Relaxed structures: Pm-3m TiTc(110) on Fddd TiSi2(010)

8 cells of TiTc(110) on 5 of TiSi2(010), with [1-10] along [001]; the film is strained by −2.6% and −3.3% in the plane and +3.3% along its normal. The learned potential PET-MAD placed the film on the substrate, for up to three pairs of terminations. DFT then relaxed up to 6 Å on each side of the interface, with the rest of the substrate held and the rest of the film rigid, and the same atoms of each slab alone.

The interface (60 Si, 48 Tc and 78 Ti atoms), relaxed in r2SCAN+rVV10:
186
Lattice="0 8.5082 0 -11.9431 4.2541 0 0 0 38.4" pbc="T T F"
Si -1.204 2.115 7.105
Si -8.37 6.37 7.105
Si -3.593 6.37 7.105
Si -10.759 10.623 7.105
Si -5.982 10.623 7.105
Ti -11.938 4.252 7.638
Ti -7.161 4.252 7.638
Ti -2.383 4.252 7.638
Ti -9.549 8.506 7.638
Ti -4.772 8.506 7.638
Si -3.583 2.13 8.38
Si -10.749 6.384 8.38
Si -5.972 6.384 8.38
Si -1.194 6.384 8.38
Si -8.36 10.638 8.38
Si -9.553 4.255 8.784
Si -4.775 4.255 8.784
Si -11.941 8.509 8.784
Si -7.164 8.509 8.784
Si -2.387 8.509 8.784
Ti -5.974 2.128 9.712
Ti -1.197 2.128 9.712
Ti -8.362 6.383 9.712
Ti -3.585 6.383 9.712
Ti -10.751 10.636 9.712
Si -0.001 0.001 10.395
Si -7.167 4.255 10.395
Si -2.389 4.255 10.395
Si -9.555 8.509 10.395
Si -4.778 8.509 10.395
Si -3.586 2.126 10.952
Si -10.752 6.38 10.952
Si -5.975 6.38 10.952
Si -1.198 6.38 10.952
Si -8.364 10.634 10.952
Ti -9.554 4.255 11.685
Ti -4.777 4.255 11.685
Ti 0 4.255 11.685
Ti -7.166 8.509 11.685
Ti -2.388 8.509 11.685
Si -5.972 2.127 12.409
Si -1.194 2.127 12.409
Si -8.36 6.381 12.409
Si -3.583 6.381 12.409
Si -10.749 10.635 12.409
Si 0 0 13.031
Si -7.166 4.254 13.031
Si -2.389 4.254 13.031
Si -9.555 8.508 13.031
Si -4.777 8.508 13.031
Ti -5.973 6.375 13.723
Ti -1.196 6.366 13.749
Ti -3.578 2.117 13.786
Ti -10.748 6.382 13.765
Ti -8.377 10.649 13.793
Si -9.528 4.323 14.409
Si -4.767 4.256 14.446
Si -0.048 4.182 14.509
Si -7.172 8.538 14.464
Si -2.367 8.494 14.505
Si -10.878 10.503 14.994
Si -5.981 2.176 15.115
Si -8.367 6.375 15.107
Si -3.576 6.384 15.098
Si -1.17 2.079 15.175
Ti -2.425 4.219 15.849
Ti -7.138 4.278 15.758
Ti -4.797 8.543 15.754
Ti -9.476 8.552 15.861
Ti -11.87 12.707 15.874
Si -5.906 6.43 16.25
Si -1.246 6.354 16.334
Si -9.078 11.262 16.299
Si -3.536 2.093 16.391
Si -10.707 6.362 16.377
Si -7.06 8.393 17.017
Ti -5.903 10.53 17.845
Ti -8.371 6.309 17.854
Ti -3.422 6.365 17.851
Ti -11.054 10.561 17.897
Ti -1.084 2.055 17.976
Si -3.741 8.944 18.04
Si -4.008 3.773 18.076
Si -10.368 4.629 18.068
Si -1.195 4.655 18.081
Si -10.569 7.956 18.131
Si -1.347 7.975 18.085
Si -7.561 3.881 18.232
Si -8.609 9.813 18.192
Si -5.815 5.628 18.361
Tc -4.246 1.94 20.022
Tc -1.288 6.236 20.04
Ti -5.782 8.271 19.992
Tc -10.323 6.23 20.062
Tc -7.274 10.451 20.096
Tc -7.292 6.112 20.197
Tc -4.311 6.151 20.219
Tc -10.199 10.406 20.209
Ti -11.762 12.572 20.235
Ti -5.759 3.958 20.314
Ti -8.865 4.11 20.338
Ti -2.748 4.099 20.293
Ti -8.746 8.216 20.278
Ti -2.795 8.274 20.286
Ti -11.779 8.359 20.294
Tc -1.327 1.929 20.366
Tc -7.279 4.025 22.447
Tc -4.284 4.036 22.442
Tc -10.28 4.053 22.447
Tc -10.256 8.299 22.438
Tc -7.259 8.286 22.378
Tc -4.307 8.288 22.384
Tc -1.312 8.285 22.448
Ti -5.768 10.38 22.419
Ti -2.814 1.915 22.475
Tc -1.294 4.076 22.458
Ti -11.752 6.185 22.495
Ti -8.786 6.174 22.509
Ti -5.789 6.17 22.453
Ti -2.789 6.181 22.501
Ti -11.762 10.449 22.487
Ti -8.758 10.409 22.461
Tc -4.292 1.905 24.694
Tc -1.307 1.916 24.714
Ti -8.765 4.031 24.716
Ti -5.782 4.028 24.702
Ti -2.8 4.043 24.719
Tc -10.262 6.172 24.714
Tc -7.27 6.166 24.708
Tc -4.295 6.171 24.707
Tc -1.306 6.173 24.715
Ti -11.754 8.304 24.719
Ti -8.762 8.298 24.716
Ti -5.784 8.291 24.697
Ti -2.8 8.299 24.718
Tc -10.258 10.423 24.71
Tc -7.269 10.409 24.697
Ti -11.754 12.551 24.722
Ti -2.796 1.912 26.957
Tc -10.26 4.039 26.966
Tc -7.274 4.039 26.966
Tc -4.288 4.039 26.966
Tc -1.302 4.039 26.966
Ti -11.753 6.166 26.957
Ti -8.767 6.166 26.957
Ti -5.781 6.166 26.957
Ti -2.796 6.166 26.957
Tc -10.26 8.293 26.966
Tc -7.274 8.293 26.966
Tc -4.288 8.293 26.966
Tc -1.302 8.293 26.966
Ti -11.753 10.42 26.957
Ti -8.767 10.42 26.957
Ti -5.781 10.42 26.957
Tc -4.286 1.911 29.207
Tc -1.3 1.911 29.207
Ti -8.764 4.039 29.172
Ti -5.779 4.039 29.172
Ti -2.793 4.039 29.172
Tc -10.258 6.166 29.207
Tc -7.272 6.166 29.207
Tc -4.286 6.166 29.207
Tc -1.3 6.166 29.207
Ti -11.75 8.293 29.172
Ti -8.764 8.293 29.172
Ti -5.779 8.293 29.172
Ti -2.793 8.293 29.172
Tc -10.258 10.42 29.207
Tc -7.272 10.42 29.207
Ti -11.75 12.547 29.172
Ti -2.793 1.907 31.356
Tc -10.258 4.037 31.405
Tc -7.272 4.037 31.405
Tc -4.286 4.037 31.405
Tc -1.3 4.037 31.405
Ti -11.751 6.161 31.356
Ti -8.765 6.161 31.356
Ti -5.779 6.161 31.356
Ti -2.793 6.161 31.356
Tc -10.258 8.291 31.405
Tc -7.272 8.291 31.405
Tc -4.286 8.291 31.405
Tc -1.3 8.291 31.405
Ti -11.751 10.415 31.356
Ti -8.765 10.415 31.356
Ti -5.779 10.415 31.356

The strained slab of Pm-3m TiTc(110) alone (48 Tc and 48 Ti atoms), relaxed in r2SCAN+rVV10:
96
Lattice="0 8.5082 0 -11.9431 4.2541 0 0 0 25.6" pbc="T T F"
Tc -4.296 1.884 7.19
Tc -1.31 1.884 7.19
Tc -10.268 6.138 7.19
Tc -7.282 6.138 7.19
Tc -4.296 6.138 7.19
Tc -1.31 6.138 7.19
Tc -10.268 10.392 7.19
Tc -7.282 10.392 7.19
Ti -8.775 4.011 7.268
Ti -5.789 4.011 7.268
Ti -2.803 4.011 7.268
Ti -11.76 8.265 7.268
Ti -8.775 8.265 7.268
Ti -5.789 8.265 7.268
Ti -2.803 8.265 7.268
Ti -11.76 12.519 7.268
Ti -2.803 1.884 9.443
Tc -10.268 4.011 9.407
Tc -7.282 4.011 9.407
Tc -4.296 4.011 9.407
Tc -1.31 4.011 9.407
Ti -11.761 6.138 9.443
Ti -8.775 6.138 9.443
Ti -5.789 6.138 9.443
Ti -2.803 6.138 9.443
Tc -10.268 8.265 9.407
Tc -7.282 8.265 9.407
Tc -4.296 8.265 9.407
Tc -1.31 8.265 9.407
Ti -11.761 10.392 9.443
Ti -8.775 10.392 9.443
Ti -5.789 10.392 9.443
Tc -4.296 1.884 11.671
Tc -1.311 1.884 11.671
Ti -8.775 4.011 11.686
Ti -5.789 4.011 11.686
Ti -2.804 4.011 11.686
Tc -10.268 6.138 11.671
Tc -7.282 6.138 11.671
Tc -4.296 6.138 11.671
Tc -1.311 6.138 11.671
Ti -11.761 8.265 11.686
Ti -8.775 8.265 11.686
Ti -5.789 8.265 11.686
Ti -2.804 8.265 11.686
Tc -10.268 10.393 11.671
Tc -7.282 10.393 11.671
Ti -11.761 12.52 11.686
Ti -2.803 1.884 13.915
Tc -10.268 4.011 13.924
Tc -7.282 4.011 13.924
Tc -4.296 4.011 13.924
Tc -1.31 4.011 13.924
Ti -11.761 6.138 13.915
Ti -8.775 6.138 13.915
Ti -5.789 6.138 13.915
Ti -2.803 6.138 13.915
Tc -10.268 8.266 13.924
Tc -7.282 8.266 13.924
Tc -4.296 8.266 13.924
Tc -1.31 8.266 13.924
Ti -11.761 10.393 13.915
Ti -8.775 10.393 13.915
Ti -5.789 10.393 13.915
Ti -8.772 4.011 16.131
Ti -5.787 4.011 16.131
Ti -2.801 4.011 16.131
Ti -11.758 8.265 16.131
Ti -8.772 8.265 16.131
Ti -5.787 8.265 16.131
Ti -2.801 8.265 16.131
Ti -11.758 12.519 16.131
Tc -4.294 1.884 16.165
Tc -1.308 1.884 16.165
Tc -10.265 6.138 16.165
Tc -7.28 6.138 16.165
Tc -4.294 6.138 16.165
Tc -1.308 6.138 16.165
Tc -10.265 10.392 16.165
Tc -7.28 10.392 16.165
Ti -2.801 1.879 18.314
Ti -11.759 6.133 18.314
Ti -8.773 6.133 18.314
Ti -5.787 6.133 18.314
Ti -2.801 6.133 18.314
Ti -11.759 10.387 18.314
Ti -8.773 10.387 18.314
Ti -5.787 10.387 18.314
Tc -10.266 4.009 18.363
Tc -7.28 4.009 18.363
Tc -4.294 4.009 18.363
Tc -1.308 4.009 18.363
Tc -10.266 8.263 18.363
Tc -7.28 8.263 18.363
Tc -4.294 8.263 18.363
Tc -1.308 8.263 18.363
